Relaxed point defects in Sc2CuC (P4/nmm)

Each is one defect in a periodic cell, named by the atoms that it adds and removes. Nearby atoms may have rearranged, and its site needn't be the most stable one. Unless it was free, the lattice is the bulk crystal's, which may come from another functional.

O in place of one C atom (C15Cu16OSc32), relaxed in r2SCAN:
64
Lattice="6.592 6.592 0 -6.592 6.592 0 0 0 11.1216" pbc="T T T"
Sc 0.824 0.824 1.099
Sc -2.472 4.12 1.104
Sc 0.824 4.121 1.095
Sc 4.12 4.12 1.104
Sc -2.472 7.416 1.095
Sc 0.824 7.416 1.089
Sc 4.12 7.416 1.095
Sc 0.824 10.712 1.095
C -0.811 2.459 1.255
C 2.459 2.459 1.255
C -4.133 5.781 1.255
C -0.825 5.767 1.277
C 2.473 5.767 1.277
C 5.781 5.781 1.255
C -0.825 9.065 1.277
C 2.473 9.065 1.277
Sc -0.821 2.469 3.438
Sc 2.469 2.469 3.438
Sc -4.123 5.771 3.438
Sc -0.822 5.77 3.437
Sc 2.47 5.77 3.437
Sc 5.771 5.771 3.438
Sc -0.822 9.062 3.437
Sc 2.47 9.062 3.437
Cu -2.472 4.12 4.922
Cu 0.824 4.117 4.909
Cu 4.12 4.12 4.922
Cu -2.475 7.416 4.909
Cu 0.824 7.416 4.913
Cu 4.123 7.416 4.909
Cu 0.824 10.715 4.909
Cu 0.824 0.824 4.951
Cu -0.788 2.436 6.227
Cu 2.436 2.436 6.227
Cu -4.156 5.804 6.227
Cu -0.827 5.765 6.198
Cu 2.475 5.765 6.198
Cu 5.804 5.804 6.227
Cu -0.827 9.068 6.198
Cu 2.475 9.068 6.198
Sc -2.472 4.12 7.686
Sc 0.824 4.126 7.671
Sc 4.12 4.12 7.686
Sc -2.466 7.416 7.671
Sc 0.824 7.416 7.671
Sc 4.114 7.416 7.671
Sc 0.824 10.706 7.671
Sc 0.824 0.824 7.776
C -2.472 4.12 9.846
C 0.824 4.077 9.82
C 4.12 4.12 9.846
C -2.515 7.416 9.82
C 0.824 7.416 9.825
C 4.163 7.416 9.82
C 0.824 10.755 9.82
O 0.824 0.824 9.913
Sc -0.853 2.501 10.04
Sc 2.501 2.501 10.04
Sc -4.091 5.739 10.04
Sc 5.739 5.739 10.04
Sc -0.826 5.766 10.016
Sc 2.474 5.766 10.016
Sc -0.826 9.066 10.016
Sc 2.474 9.066 10.016
